Relaxed structures from a DFT study of an adlayer of N(CH3)3 on Al-terminated D023-ZrAl3(110)

They can include metastable forms and reference structures, such as a clean host or a free molecule. Learned potentials proposed many of the starting structures, and made any amorphous part.

A slab (Al66C6H18N2Zr18), relaxed in rev-vdW-DF2 with the first 48 atoms held:
110
Lattice="12.1265 0 0 -0.2084 12.1247 0 0 0 25" pbc="T T F"
Al 6.063 0 6
Al 0.993 1.01 6
Al 8.05 2.021 6
Al 2.979 3.031 6
Al 10.036 4.042 6
Al 4.966 5.052 6
Al -0.104 6.062 6
Al 6.952 7.073 6
Al 1.882 8.083 6
Al 8.938 9.094 6
Al 3.869 10.104 6
Al 10.925 11.114 6
Al 3.529 0.505 7.417
Zr 10.662 1.439 7.417
Zr 5.437 2.602 7.417
Al 0.444 3.537 7.417
Al 7.502 4.546 7.417
Zr 2.508 5.481 7.417
Zr 9.41 6.644 7.417
Al 4.416 7.579 7.417
Al 11.474 8.588 7.417
Zr 6.481 9.523 7.417
Zr 1.256 10.685 7.417
Al 8.389 11.62 7.417
Al 6.063 0 8.834
Al 0.993 1.01 8.834
Al 8.05 2.021 8.834
Al 2.979 3.031 8.834
Al 10.036 4.042 8.834
Al 4.966 5.052 8.834
Al -0.104 6.062 8.834
Al 6.952 7.073 8.834
Al 1.882 8.083 8.834
Al 8.938 9.094 8.834
Al 3.869 10.104 8.834
Al 10.925 11.114 8.834
Zr 3.451 0.581 10.25
Al 10.584 1.516 10.25
Al 5.515 2.525 10.25
Zr 0.522 3.46 10.25
Zr 7.423 4.623 10.25
Al 2.43 5.558 10.25
Al 9.488 6.567 10.25
Zr 4.495 7.502 10.25
Zr 11.396 8.665 10.25
Al 6.403 9.599 10.25
Al 1.334 10.608 10.25
Zr 8.467 11.543 10.25
Al 8.055 2.017 11.588
Al 10.036 4.042 11.59
Al 12.017 6.066 11.588
Al 1.878 8.089 11.588
Al 3.868 10.104 11.59
Al 5.859 12.119 11.588
Al 1.008 1.025 11.717
Al 2.974 3.026 11.693
Al 4.971 5.057 11.693
Al 6.938 7.058 11.717
Al 8.947 9.103 11.705
Al 10.916 11.105 11.705
Zr 5.46 2.58 13.036
Zr 2.485 5.504 13.036
Zr 10.663 1.447 13.055
Zr 9.408 6.637 13.056
Zr 6.474 9.521 13.055
Zr 1.263 10.687 13.056
Al 3.442 0.58 13.438
Al 0.52 3.452 13.436
Al 7.425 4.632 13.438
Al 4.503 7.504 13.436
Al 11.425 8.636 13.381
Al 8.438 11.572 13.381
Al 8.061 2.023 14.239
Al 10.036 4.042 14.234
Al 12.011 6.06 14.24
Al 1.884 8.095 14.24
Al 3.868 10.104 14.234
Al 5.852 12.113 14.239
Al 3.005 3.058 14.453
Al 4.94 5.026 14.453
Al 8.964 9.119 14.464
Al 10.9 11.088 14.464
Al 0.971 0.991 14.666
Al 6.972 7.095 14.667
N 1.04 1.069 16.843
N 6.895 7.024 16.844
H 3.131 1.425 16.856
H 11.808 2.688 16.933
H 1.399 3.16 16.853
H 6.562 4.929 16.857
H 8.273 5.424 16.943
H 4.808 6.642 16.852
H 5.261 8.364 16.934
H 2.447 11.833 16.944
H 11.191 0.363 17.123
H 8.86 7.757 17.129
H 7.579 9.008 17.124
H 0.121 11.221 17.13
C 2.408 0.721 17.294
C 0.692 2.44 17.288
C 7.259 5.66 17.294
C 5.52 7.357 17.288
C 0.084 0.118 17.453
C 7.835 7.991 17.453
H 2.469 0.764 18.396
H 0.729 2.502 18.391
H 7.218 5.599 18.396
H 5.458 7.318 18.391
H 0.141 0.18 18.555
H 7.775 7.932 18.555

A slab (Al66C9H27N3Zr18), relaxed in rev-vdW-DF2 with the first 48 atoms held:
123
Lattice="12.1265 0 0 -0.2084 12.1247 0 0 0 25" pbc="T T F"
Al 6.063 0 6
Al 0.993 1.01 6
Al 8.05 2.021 6
Al 2.979 3.031 6
Al 10.036 4.042 6
Al 4.966 5.052 6
Al -0.104 6.062 6
Al 6.952 7.073 6
Al 1.882 8.083 6
Al 8.938 9.094 6
Al 3.869 10.104 6
Al 10.925 11.114 6
Al 3.529 0.505 7.417
Zr 10.662 1.439 7.417
Zr 5.437 2.602 7.417
Al 0.444 3.537 7.417
Al 7.502 4.546 7.417
Zr 2.508 5.481 7.417
Zr 9.41 6.644 7.417
Al 4.416 7.579 7.417
Al 11.474 8.588 7.417
Zr 6.481 9.523 7.417
Zr 1.256 10.685 7.417
Al 8.389 11.62 7.417
Al 6.063 0 8.834
Al 0.993 1.01 8.834
Al 8.05 2.021 8.834
Al 2.979 3.031 8.834
Al 10.036 4.042 8.834
Al 4.966 5.052 8.834
Al -0.104 6.062 8.834
Al 6.952 7.073 8.834
Al 1.882 8.083 8.834
Al 8.938 9.094 8.834
Al 3.869 10.104 8.834
Al 10.925 11.114 8.834
Zr 3.451 0.581 10.25
Al 10.584 1.516 10.25
Al 5.515 2.525 10.25
Zr 0.522 3.46 10.25
Zr 7.423 4.623 10.25
Al 2.43 5.558 10.25
Al 9.488 6.567 10.25
Zr 4.495 7.502 10.25
Zr 11.396 8.665 10.25
Al 6.403 9.599 10.25
Al 1.334 10.608 10.25
Zr 8.467 11.543 10.25
Al 8.047 2.025 11.594
Al 10.04 4.039 11.594
Al 12.02 6.067 11.593
Al 1.887 8.081 11.593
Al 3.866 10.108 11.593
Al 5.859 12.123 11.594
Al 1.012 1.029 11.713
Al 2.985 3.037 11.677
Al 4.985 5.071 11.713
Al 6.958 7.078 11.677
Al 8.957 9.113 11.713
Al 10.93 11.12 11.677
Zr 10.651 1.451 13.047
Zr 5.449 2.592 13.048
Zr 2.497 5.493 13.047
Zr 9.422 6.633 13.047
Zr 6.471 9.535 13.048
Zr 1.268 10.675 13.047
Al 3.447 0.564 13.411
Al 0.505 3.456 13.411
Al 7.42 4.606 13.412
Al 4.478 7.498 13.41
Al 11.393 8.647 13.41
Al 8.451 11.539 13.412
Al 6.058 0.005 14.247
Al 8.055 2.015 14.248
Al 10.03 4.046 14.247
Al -0.099 6.056 14.246
Al 1.877 8.088 14.245
Al 3.873 10.099 14.246
Al 2.988 3.041 14.393
Al 6.961 7.082 14.392
Al 10.934 11.122 14.392
Al 0.971 0.987 14.631
Al 4.941 5.031 14.632
Al 8.917 9.069 14.632
H 3.163 1.407 16.716
H 1.358 3.185 16.716
H 7.129 5.442 16.718
H 5.336 7.234 16.706
H 11.112 9.49 16.711
H 9.3 11.263 16.717
N 1.072 1.09 16.826
N 5.035 5.141 16.826
N 9.022 9.167 16.827
H 11.802 2.669 16.946
H 3.65 6.731 16.943
H 10.627 7.799 16.946
H 2.463 11.842 16.95
H 6.623 3.756 16.955
H 7.62 10.74 16.953
H 11.243 0.381 17.162
C 2.452 0.754 17.242
C 0.714 2.465 17.241
H 4.338 3.184 17.171
H 3.074 4.454 17.165
C 6.412 4.796 17.244
C 4.689 6.521 17.236
H 8.35 7.198 17.161
H 7.071 8.454 17.169
C 10.404 8.835 17.239
C 8.661 10.54 17.244
H 0.186 11.249 17.163
C 0.143 0.147 17.476
C 4.098 4.21 17.479
C 8.098 8.22 17.478
H 2.563 0.871 18.336
H 0.827 2.578 18.335
H 6.523 4.915 18.338
H 4.806 6.638 18.33
H 10.518 8.953 18.333
H 8.778 10.652 18.338
H 0.222 0.229 18.576
H 4.178 4.294 18.579
H 8.182 8.299 18.578

A slab (Al66C9H27N3Zr18), relaxed in rev-vdW-DF2 with the first 48 atoms held:
123
Lattice="12.1265 0 0 -0.2084 12.1247 0 0 0 25" pbc="T T F"
Al 6.063 0 6
Al 0.993 1.01 6
Al 8.05 2.021 6
Al 2.979 3.031 6
Al 10.036 4.042 6
Al 4.966 5.052 6
Al -0.104 6.062 6
Al 6.952 7.073 6
Al 1.882 8.083 6
Al 8.938 9.094 6
Al 3.869 10.104 6
Al 10.925 11.114 6
Al 3.529 0.505 7.417
Zr 10.662 1.439 7.417
Zr 5.437 2.602 7.417
Al 0.444 3.537 7.417
Al 7.502 4.546 7.417
Zr 2.508 5.481 7.417
Zr 9.41 6.644 7.417
Al 4.416 7.579 7.417
Al 11.474 8.588 7.417
Zr 6.481 9.523 7.417
Zr 1.256 10.685 7.417
Al 8.389 11.62 7.417
Al 6.063 0 8.834
Al 0.993 1.01 8.834
Al 8.05 2.021 8.834
Al 2.979 3.031 8.834
Al 10.036 4.042 8.834
Al 4.966 5.052 8.834
Al -0.104 6.062 8.834
Al 6.952 7.073 8.834
Al 1.882 8.083 8.834
Al 8.938 9.094 8.834
Al 3.869 10.104 8.834
Al 10.925 11.114 8.834
Zr 3.451 0.581 10.25
Al 10.584 1.516 10.25
Al 5.515 2.525 10.25
Zr 0.522 3.46 10.25
Zr 7.423 4.623 10.25
Al 2.43 5.558 10.25
Al 9.488 6.567 10.25
Zr 4.495 7.502 10.25
Zr 11.396 8.665 10.25
Al 6.403 9.599 10.25
Al 1.334 10.608 10.25
Zr 8.467 11.543 10.25
Al 6.059 0.002 11.593
Al 8.052 2.017 11.593
Al 10.032 4.044 11.593
Al -0.102 6.058 11.593
Al 1.878 8.085 11.593
Al 3.871 10.1 11.593
Al 0.988 1.005 11.677
Al 2.961 3.012 11.713
Al 4.961 5.047 11.677
Al 6.934 7.054 11.713
Al 8.933 9.088 11.677
Al 10.906 11.096 11.713
Zr 10.65 1.45 13.047
Zr 5.447 2.591 13.047
Zr 2.496 5.492 13.047
Zr 9.42 6.632 13.047
Zr 6.469 9.533 13.047
Zr 1.266 10.674 13.047
Al 3.467 0.586 13.412
Al 0.525 3.478 13.41
Al 7.44 4.628 13.412
Al 4.498 7.519 13.41
Al 11.413 8.669 13.411
Al 8.471 11.56 13.411
Al 8.044 2.026 14.245
Al 10.041 4.037 14.246
Al 12.017 6.068 14.245
Al 1.887 8.079 14.245
Al 3.863 10.11 14.245
Al 5.86 12.12 14.246
Al 0.984 1.002 14.392
Al 4.956 5.044 14.393
Al 8.929 9.085 14.392
Al 3.001 3.056 14.632
Al 6.973 7.098 14.632
Al 10.948 11.137 14.632
H 2.61 0.862 16.715
H 0.805 2.643 16.708
H 6.58 4.907 16.718
H 4.775 6.688 16.707
H 10.556 8.939 16.711
H 8.756 10.726 16.712
N 2.896 2.958 16.825
N 6.866 7.002 16.825
N 10.848 11.034 16.825
H 9.464 0.288 16.949
H 1.298 4.332 16.943
H 5.269 8.377 16.941
H 0.114 9.451 16.946
H 4.292 1.379 16.952
H 8.262 5.424 16.955
H 11.743 0.871 17.163
C 3.251 1.583 17.242
C 1.515 3.296 17.236
H 4.85 3.663 17.165
H 3.575 4.922 17.16
C 7.222 5.628 17.244
C 5.485 7.341 17.235
H 8.82 7.709 17.167
H 7.545 8.968 17.158
C 11.201 9.657 17.238
C 9.469 11.375 17.24
H 0.679 11.732 17.163
C 3.824 3.9 17.475
C 7.793 7.946 17.476
C 11.781 11.972 17.476
H 3.134 1.47 18.336
H 1.4 3.179 18.33
H 7.104 5.516 18.338
H 5.369 7.225 18.329
H 11.085 9.542 18.332
H 9.356 11.256 18.334
H 3.741 3.822 18.576
H 7.71 7.869 18.576
H 11.701 11.891 18.576

A slab (Al66C9H27N3Zr18), relaxed in rev-vdW-DF2 with the first 48 atoms held:
123
Lattice="12.1265 0 0 -0.2084 12.1247 0 0 0 25" pbc="T T F"
Al 6.063 0 6
Al 0.993 1.01 6
Al 8.05 2.021 6
Al 2.979 3.031 6
Al 10.036 4.042 6
Al 4.966 5.052 6
Al -0.104 6.062 6
Al 6.952 7.073 6
Al 1.882 8.083 6
Al 8.938 9.094 6
Al 3.869 10.104 6
Al 10.925 11.114 6
Al 3.529 0.505 7.417
Zr 10.662 1.439 7.417
Zr 5.437 2.602 7.417
Al 0.444 3.537 7.417
Al 7.502 4.546 7.417
Zr 2.508 5.481 7.417
Zr 9.41 6.644 7.417
Al 4.416 7.579 7.417
Al 11.474 8.588 7.417
Zr 6.481 9.523 7.417
Zr 1.256 10.685 7.417
Al 8.389 11.62 7.417
Al 6.063 0 8.834
Al 0.993 1.01 8.834
Al 8.05 2.021 8.834
Al 2.979 3.031 8.834
Al 10.036 4.042 8.834
Al 4.966 5.052 8.834
Al -0.104 6.062 8.834
Al 6.952 7.073 8.834
Al 1.882 8.083 8.834
Al 8.938 9.094 8.834
Al 3.869 10.104 8.834
Al 10.925 11.114 8.834
Zr 3.451 0.581 10.25
Al 10.584 1.516 10.25
Al 5.515 2.525 10.25
Zr 0.522 3.46 10.25
Zr 7.423 4.623 10.25
Al 2.43 5.558 10.25
Al 9.488 6.567 10.25
Zr 4.495 7.502 10.25
Zr 11.396 8.665 10.25
Al 6.403 9.599 10.25
Al 1.334 10.608 10.25
Zr 8.467 11.543 10.25
Al 6.059 0.002 11.593
Al 8.052 2.017 11.593
Al 10.032 4.044 11.593
Al -0.102 6.058 11.593
Al 1.878 8.085 11.594
Al 3.87 10.099 11.593
Al 0.988 1.005 11.677
Al 2.961 3.012 11.713
Al 4.96 5.047 11.677
Al 6.934 7.054 11.713
Al 8.933 9.088 11.677
Al 10.906 11.095 11.714
Zr 10.65 1.451 13.047
Zr 5.448 2.591 13.045
Zr 2.496 5.491 13.049
Zr 9.419 6.633 13.049
Zr 6.468 9.534 13.045
Zr 1.266 10.674 13.047
Al 3.468 0.585 13.406
Al 0.526 3.477 13.416
Al 7.439 4.629 13.417
Al 4.496 7.52 13.405
Al 11.412 8.669 13.412
Al 8.471 11.561 13.41
Al 8.044 2.027 14.245
Al 10.04 4.037 14.246
Al 12.017 6.067 14.246
Al 1.887 8.079 14.246
Al 3.863 10.11 14.245
Al 5.861 12.12 14.245
Al 0.984 1.002 14.393
Al 4.956 5.044 14.392
Al 8.929 9.085 14.393
Al 3.007 3.05 14.632
Al 6.968 7.102 14.632
Al 10.947 11.139 14.633
H 2.595 0.837 16.695
H 0.832 2.658 16.733
H 6.591 4.927 16.734
H 4.754 6.675 16.691
H 10.545 8.949 16.72
H 8.745 10.735 16.705
N 2.931 2.924 16.825
N 6.839 7.028 16.825
N 10.836 11.044 16.827
H 9.45 0.299 16.938
H 4.291 1.312 16.92
H 5.216 8.375 16.915
H 1.367 4.334 16.973
H 8.262 5.476 16.98
H 0.101 9.462 16.96
H 4.907 3.577 17.143
H 7.476 9.009 17.144
H 11.731 0.884 17.155
C 3.258 1.537 17.223
H 3.663 4.867 17.177
C 5.448 7.345 17.22
H 8.775 7.776 17.18
C 11.187 9.67 17.247
C 9.455 11.386 17.233
H 0.665 11.743 17.175
C 1.564 3.291 17.256
C 7.215 5.664 17.259
C 3.892 3.835 17.474
C 7.741 7.996 17.475
C 11.764 11.987 17.478
H 3.149 1.415 18.317
H 5.325 7.237 18.314
H 11.066 9.559 18.341
H 9.336 11.272 18.327
H 1.459 3.169 18.351
H 7.09 5.56 18.353
H 3.825 3.742 18.574
H 7.647 7.929 18.576
H 11.675 11.914 18.579

A slab (Al66C9H27N3Zr18), relaxed in rev-vdW-DF2 with the first 48 atoms held:
123
Lattice="12.1265 0 0 -0.2084 12.1247 0 0 0 25" pbc="T T F"
Al 6.063 0 6
Al 0.993 1.01 6
Al 8.05 2.021 6
Al 2.979 3.031 6
Al 10.036 4.042 6
Al 4.966 5.052 6
Al -0.104 6.062 6
Al 6.952 7.073 6
Al 1.882 8.083 6
Al 8.938 9.094 6
Al 3.869 10.104 6
Al 10.925 11.114 6
Al 3.529 0.505 7.417
Zr 10.662 1.439 7.417
Zr 5.437 2.602 7.417
Al 0.444 3.537 7.417
Al 7.502 4.546 7.417
Zr 2.508 5.481 7.417
Zr 9.41 6.644 7.417
Al 4.416 7.579 7.417
Al 11.474 8.588 7.417
Zr 6.481 9.523 7.417
Zr 1.256 10.685 7.417
Al 8.389 11.62 7.417
Al 6.063 0 8.834
Al 0.993 1.01 8.834
Al 8.05 2.021 8.834
Al 2.979 3.031 8.834
Al 10.036 4.042 8.834
Al 4.966 5.052 8.834
Al -0.104 6.062 8.834
Al 6.952 7.073 8.834
Al 1.882 8.083 8.834
Al 8.938 9.094 8.834
Al 3.869 10.104 8.834
Al 10.925 11.114 8.834
Zr 3.451 0.581 10.25
Al 10.584 1.516 10.25
Al 5.515 2.525 10.25
Zr 0.522 3.46 10.25
Zr 7.423 4.623 10.25
Al 2.43 5.558 10.25
Al 9.488 6.567 10.25
Zr 4.495 7.502 10.25
Zr 11.396 8.665 10.25
Al 6.403 9.599 10.25
Al 1.334 10.608 10.25
Zr 8.467 11.543 10.25
Al 8.055 2.015 11.588
Al 10.034 4.038 11.588
Al 12.018 6.066 11.555
Al 1.879 8.091 11.624
Al 3.87 10.108 11.567
Al 5.862 12.119 11.59
Al 1.007 1.02 11.715
Al 2.974 3.029 11.691
Al 4.971 5.063 11.699
Al 6.934 7.058 11.721
Al 8.946 9.106 11.708
Al 10.917 11.101 11.713
Zr 5.457 2.582 13.035
Zr 2.48 5.508 13.034
Zr 9.408 6.635 13.035
Zr 10.661 1.443 13.05
Zr 6.48 9.512 13.07
Zr 1.268 10.688 13.061
Al 0.521 3.443 13.406
Al 7.431 4.619 13.405
Al 11.441 8.628 13.369
Al 8.438 11.572 13.369
Al 3.434 0.594 13.452
Al 4.48 7.512 13.508
Al 8.059 2.019 14.242
Al 10.03 4.037 14.229
Al 11.994 6.026 14.165
Al 3.869 10.122 14.184
Al 5.853 12.116 14.241
Al 3.007 3.073 14.449
Al 1.857 8.093 14.403
Al 4.95 5.035 14.468
Al 8.968 9.131 14.475
Al 10.905 11.087 14.482
Al 0.958 1.004 14.664
Al 7.01 7.043 14.673
H -0.084 9.13 16.626
H 1.12 3.358 16.695
H 1.585 5.91 16.716
H 11.829 7.365 16.665
N 1.715 8.016 16.656
H 11.577 2.742 16.81
H 7.733 4.766 16.758
H 3.232 6.547 16.793
H 9.349 6.596 16.799
N 0.951 1.256 16.865
N 7.25 6.823 16.878
H 3.573 8.986 16.944
H 2.16 10.062 16.855
H 2.986 1.839 16.954
H 6.004 5.114 17.017
H 2.707 0.089 17.068
H 11.159 0.408 17.126
C 2.204 6.711 17.145
C 0.305 8.196 17.059
H 8.789 8.27 17.059
C 0.474 2.619 17.191
H 5.248 7.389 17.192
H 6.416 8.739 17.186
C 2.522 9.101 17.244
C 7.024 5.42 17.287
C 8.605 7.216 17.319
H 0.181 11.383 17.268
C 2.325 1.071 17.381
C 0.054 0.275 17.51
C 6.249 7.703 17.515
H 0.221 8.222 18.163
H 0.492 2.778 18.286
H 2.166 6.673 18.25
H 2.448 9.085 18.349
H 7.162 5.315 18.38
H 8.697 7.09 18.415
H 2.335 1.146 18.485
H 0.06 0.416 18.607
H 6.319 7.641 18.618

A slab (Al66C12H36N4Zr18), relaxed in rev-vdW-DF2 with the first 48 atoms held:
136
Lattice="12.1265 0 0 -0.2084 12.1247 0 0 0 25" pbc="T T F"
Al 6.063 0 6
Al 0.993 1.01 6
Al 8.05 2.021 6
Al 2.979 3.031 6
Al 10.036 4.042 6
Al 4.966 5.052 6
Al -0.104 6.062 6
Al 6.952 7.073 6
Al 1.882 8.083 6
Al 8.938 9.094 6
Al 3.869 10.104 6
Al 10.925 11.114 6
Al 3.529 0.505 7.417
Zr 10.662 1.439 7.417
Zr 5.437 2.602 7.417
Al 0.444 3.537 7.417
Al 7.502 4.546 7.417
Zr 2.508 5.481 7.417
Zr 9.41 6.644 7.417
Al 4.416 7.579 7.417
Al 11.474 8.588 7.417
Zr 6.481 9.523 7.417
Zr 1.256 10.685 7.417
Al 8.389 11.62 7.417
Al 6.063 0 8.834
Al 0.993 1.01 8.834
Al 8.05 2.021 8.834
Al 2.979 3.031 8.834
Al 10.036 4.042 8.834
Al 4.966 5.052 8.834
Al -0.104 6.062 8.834
Al 6.952 7.073 8.834
Al 1.882 8.083 8.834
Al 8.938 9.094 8.834
Al 3.869 10.104 8.834
Al 10.925 11.114 8.834
Zr 3.451 0.581 10.25
Al 10.584 1.516 10.25
Al 5.515 2.525 10.25
Zr 0.522 3.46 10.25
Zr 7.423 4.623 10.25
Al 2.43 5.558 10.25
Al 9.488 6.567 10.25
Zr 4.495 7.502 10.25
Zr 11.396 8.665 10.25
Al 6.403 9.599 10.25
Al 1.334 10.608 10.25
Zr 8.467 11.543 10.25
Al 8.053 2.016 11.552
Al 10.036 4.042 11.584
Al 12.019 6.067 11.553
Al 1.879 8.091 11.623
Al 3.869 10.104 11.553
Al 5.858 12.117 11.624
Al 1.012 1.021 11.721
Al 2.974 3.021 11.705
Al 4.971 5.062 11.703
Al 6.934 7.062 11.721
Al 8.944 9.109 11.712
Al 10.921 11.1 11.712
Zr 10.665 1.445 13.033
Zr 5.462 2.583 13.033
Zr 2.484 5.501 13.033
Zr 9.409 6.638 13.031
Zr 6.473 9.515 13.075
Zr 1.266 10.693 13.075
Al 0.522 3.45 13.388
Al 7.425 4.632 13.386
Al 11.44 8.629 13.362
Al 8.424 11.58 13.359
Al 3.462 0.583 13.502
Al 4.484 7.502 13.503
Al 8.081 2.054 14.159
Al 10.036 4.042 14.217
Al 11.994 6.03 14.161
Al 3.87 10.106 14.15
Al 6.095 0.004 14.395
Al 1.855 8.081 14.394
Al 3.003 3.056 14.487
Al 4.945 5.03 14.484
Al 8.963 9.127 14.483
Al 10.9 11.082 14.482
Al 0.931 1.038 14.683
Al 7.016 7.04 14.682
H 8.369 0.325 16.6
H 11.801 3.248 16.631
H 8.076 4.719 16.618
H 11.733 7.708 16.619
N 6.267 0.115 16.66
H 6.813 2.154 16.723
H 1.215 5.919 16.721
N 1.703 7.973 16.658
H 0.147 9.4 16.678
H 7.578 10.773 16.677
H 5.069 1.857 16.765
H 1.445 3.352 16.816
H 2.95 6.267 16.765
H 9.43 6.712 16.793
H 10.686 1.131 16.872
N 0.65 1.395 16.909
H 6.316 4.813 16.894
N 7.326 6.673 16.906
H 3.695 8.599 16.917
H 2.487 9.908 16.869
H 5.23 10.326 16.883
H 4.054 11.663 16.932
C 6.038 1.493 17.136
C 1.971 6.603 17.135
C 0.346 8.389 17.064
C 7.408 11.791 17.058
H 2.731 1.349 17.212
C 0.539 2.843 17.177
C 7.29 5.225 17.198
H 8.676 8.286 17.157
C 2.689 8.894 17.243
H 11.409 11.775 17.22
H 5.273 6.941 17.278
C 5.054 11.345 17.253
C 11.558 0.732 17.411
C 8.625 7.205 17.358
H 6.265 8.425 17.392
H 1.694 11.899 17.395
C 1.831 0.852 17.602
C 6.233 7.351 17.624
H 6.067 1.526 18.244
H 1.942 6.569 18.242
H 0.252 8.375 18.168
H 7.512 11.811 18.161
H 0.416 3.023 18.263
H 7.448 5.05 18.28
H 2.634 8.88 18.35
H 8.756 7.027 18.444
H 5.116 11.362 18.36
H 11.445 0.909 18.499
H 1.759 1.015 18.695
H 6.326 7.204 18.718

A slab (Al66C12H36N4Zr18), relaxed in rev-vdW-DF2 with the first 48 atoms held:
136
Lattice="12.1265 0 0 -0.2084 12.1247 0 0 0 25" pbc="T T F"
Al 6.063 0 6
Al 0.993 1.01 6
Al 8.05 2.021 6
Al 2.979 3.031 6
Al 10.036 4.042 6
Al 4.966 5.052 6
Al -0.104 6.062 6
Al 6.952 7.073 6
Al 1.882 8.083 6
Al 8.938 9.094 6
Al 3.869 10.104 6
Al 10.925 11.114 6
Al 3.529 0.505 7.417
Zr 10.662 1.439 7.417
Zr 5.437 2.602 7.417
Al 0.444 3.537 7.417
Al 7.502 4.546 7.417
Zr 2.508 5.481 7.417
Zr 9.41 6.644 7.417
Al 4.416 7.579 7.417
Al 11.474 8.588 7.417
Zr 6.481 9.523 7.417
Zr 1.256 10.685 7.417
Al 8.389 11.62 7.417
Al 6.063 0 8.834
Al 0.993 1.01 8.834
Al 8.05 2.021 8.834
Al 2.979 3.031 8.834
Al 10.036 4.042 8.834
Al 4.966 5.052 8.834
Al -0.104 6.062 8.834
Al 6.952 7.073 8.834
Al 1.882 8.083 8.834
Al 8.938 9.094 8.834
Al 3.869 10.104 8.834
Al 10.925 11.114 8.834
Zr 3.451 0.581 10.25
Al 10.584 1.516 10.25
Al 5.515 2.525 10.25
Zr 0.522 3.46 10.25
Zr 7.423 4.623 10.25
Al 2.43 5.558 10.25
Al 9.488 6.567 10.25
Zr 4.495 7.502 10.25
Zr 11.396 8.665 10.25
Al 6.403 9.599 10.25
Al 1.334 10.608 10.25
Zr 8.467 11.543 10.25
Al 6.059 0.003 11.552
Al 8.05 2.021 11.584
Al 10.041 4.038 11.552
Al -0.096 6.059 11.623
Al 1.882 8.083 11.553
Al 3.86 10.107 11.623
Al 1.008 1.015 11.712
Al 2.965 3.026 11.712
Al 4.976 5.071 11.721
Al 6.942 7.067 11.704
Al 8.948 9.099 11.704
Al 10.915 11.095 11.721
Zr 10.656 1.437 13.033
Zr 5.443 2.604 13.033
Zr 9.43 6.62 13.033
Zr 6.461 9.547 13.033
Zr 2.516 5.49 13.075
Zr 1.248 10.676 13.075
Al 3.487 0.538 13.361
Al 0.485 3.503 13.361
Al 7.414 4.622 13.387
Al 8.477 11.544 13.387
Al 4.495 7.513 13.502
Al 11.396 8.653 13.502
Al 6.096 0.03 14.161
Al 8.05 2.021 14.217
Al 10.004 4.011 14.161
Al 1.882 8.083 14.15
Al 12.02 6.033 14.395
Al 3.871 10.134 14.395
Al 1.025 1.036 14.482
Al 2.948 3.006 14.482
Al 6.975 7.095 14.486
Al 8.916 9.071 14.486
Al 4.996 4.99 14.683
Al 10.894 11.176 14.683
H 8.83 0.199 16.628
H 4.367 0.279 16.609
H 7.269 3.843 16.629
H 11.733 3.762 16.609
H 1.275 4.37 16.679
H 9.882 5.293 16.726
N 11.913 5.867 16.66
N 3.978 10.299 16.66
H 6.009 10.872 16.726
H 2.49 11.796 16.679
H 7.275 5.613 16.842
H 10.155 7.042 16.764
H 5.735 9.123 16.763
H 8.615 10.553 16.841
H 10.888 1.432 16.852
H 5.211 2.61 16.852
N 5.363 4.711 16.909
H 1.689 6.724 16.879
H 0.336 7.881 16.922
H 3.428 8.285 16.922
H 2.075 9.443 16.879
N 10.528 11.456 16.909
C 0.256 4.527 17.062
C 10.533 6.078 17.137
C 5.358 10.087 17.137
C 3.509 11.639 17.062
H 0.291 0.584 17.203
H 3.682 3.457 17.203
C 6.814 4.676 17.186
H 5.208 6.783 17.23
C 0.668 6.887 17.248
C 3.096 9.279 17.248
H 10.682 9.383 17.23
C 9.076 11.491 17.185
C 11.334 0.588 17.397
C 4.765 3.454 17.397
H 3.676 5.874 17.39
H 0.088 10.292 17.391
C 4.753 5.856 17.607
C 11.137 10.31 17.607
H 0.241 4.426 18.165
H 10.501 6.051 18.244
H 5.39 10.114 18.244
H 3.525 11.74 18.165
H 6.994 4.546 18.27
H 8.897 11.621 18.27
H 0.651 6.831 18.355
H 3.113 9.336 18.355
H 11.156 0.701 18.485
H 4.943 3.341 18.485
H 4.911 5.782 18.701
H 10.979 10.384 18.701
